Relaxed structures: I4/mmm Sr2TiO4(001) on Fm-3m LiF(100)

1 cell of Sr2TiO4(001) on 2 of LiF(100), with [100] along [001]; the film is strained by +2.2% and +2.2% in the plane and −1.2% along its normal. The learned potential PET-MAD placed the film on the substrate, for up to three pairs of terminations. DFT then relaxed up to 6 Å on each side of the interface, with the rest of the substrate held and the rest of the film rigid, and the same atoms of each slab alone.

The interface (18 F, 18 Li, 12 O, 6 Sr and 3 Ti atoms), relaxed in r2SCAN+rVV10:
57
Lattice="2.8046 2.8046 0 -2.8046 2.8046 0 0 0 48" pbc="T T F"
F -1.398 1.402 6.653
Li -2.803 2.803 6.735
Li 0.001 2.803 6.735
F -1.398 4.207 6.653
Li -1.398 1.404 8.669
F -2.802 2.804 8.68
F 0.003 2.804 8.68
Li -1.398 4.209 8.669
Li 0 0 10.668
F -1.402 1.402 10.668
F 1.402 1.402 10.668
Li 0 2.805 10.668
F 0 0 12.652
Li -1.402 1.402 12.652
Li 1.402 1.402 12.652
F 0 2.805 12.652
Li 0 0 14.635
F -1.402 1.402 14.635
F 1.402 1.402 14.635
Li 0 2.805 14.635
F 0 0 16.618
Li -1.402 1.402 16.618
Li 1.402 1.402 16.618
F 0 2.805 16.618
F -1.403 1.404 18.609
F 1.402 1.402 18.609
Li 0 2.804 18.589
Li 2.802 2.806 18.621
Li -1.407 1.41 20.617
F 0.002 2.804 20.585
F 2.799 2.807 20.596
Li -1.401 4.2 20.614
Li 0.029 2.792 22.377
F -1.411 1.418 22.739
F -1.396 4.191 22.753
Li 2.758 2.827 23.157
O 2.714 2.845 25.09
Sr -0.249 2.93 25.244
O 1.239 1.492 27.009
Ti 2.584 2.908 27.007
O 1.252 4.269 27.01
Sr -0.2 2.899 28.811
O 2.683 2.863 28.979
O -0.167 2.881 31.25
Sr 2.638 2.885 31.425
O 1.235 1.48 33.218
Ti -0.167 2.884 33.219
O 1.235 4.285 33.219
Sr 2.638 2.884 35.012
O -0.167 2.884 35.187
O 2.626 2.874 37.463
Sr -0.159 2.891 37.633
O 1.23 1.475 39.443
O 1.236 4.288 39.441
Ti 2.652 2.893 39.456
Sr -0.15 2.894 41.178
O 2.621 2.871 41.367

The strained slab of I4/mmm Sr2TiO4(001) alone (12 O, 6 Sr and 3 Ti atoms), relaxed in r2SCAN+rVV10:
21
Lattice="2.8046 2.8046 0 -2.8046 2.8046 0 0 0 30.24" pbc="T T F"
O 2.667 2.86 6.977
Sr -0.212 2.904 7.169
O 1.226 1.486 8.901
Ti 2.603 2.899 8.891
O 1.236 4.275 8.902
Sr -0.192 2.893 10.714
O 2.655 2.866 10.877
O -0.174 2.88 13.15
Sr 2.631 2.883 13.325
O 1.228 1.478 15.118
Ti -0.173 2.882 15.119
O 1.229 4.283 15.119
Sr 2.631 2.882 16.912
O -0.174 2.882 17.087
O 2.619 2.872 19.363
Sr -0.166 2.889 19.533
O 1.223 1.473 21.343
O 1.229 4.286 21.341
Ti 2.645 2.891 21.356
Sr -0.157 2.892 23.078
O 2.614 2.869 23.267
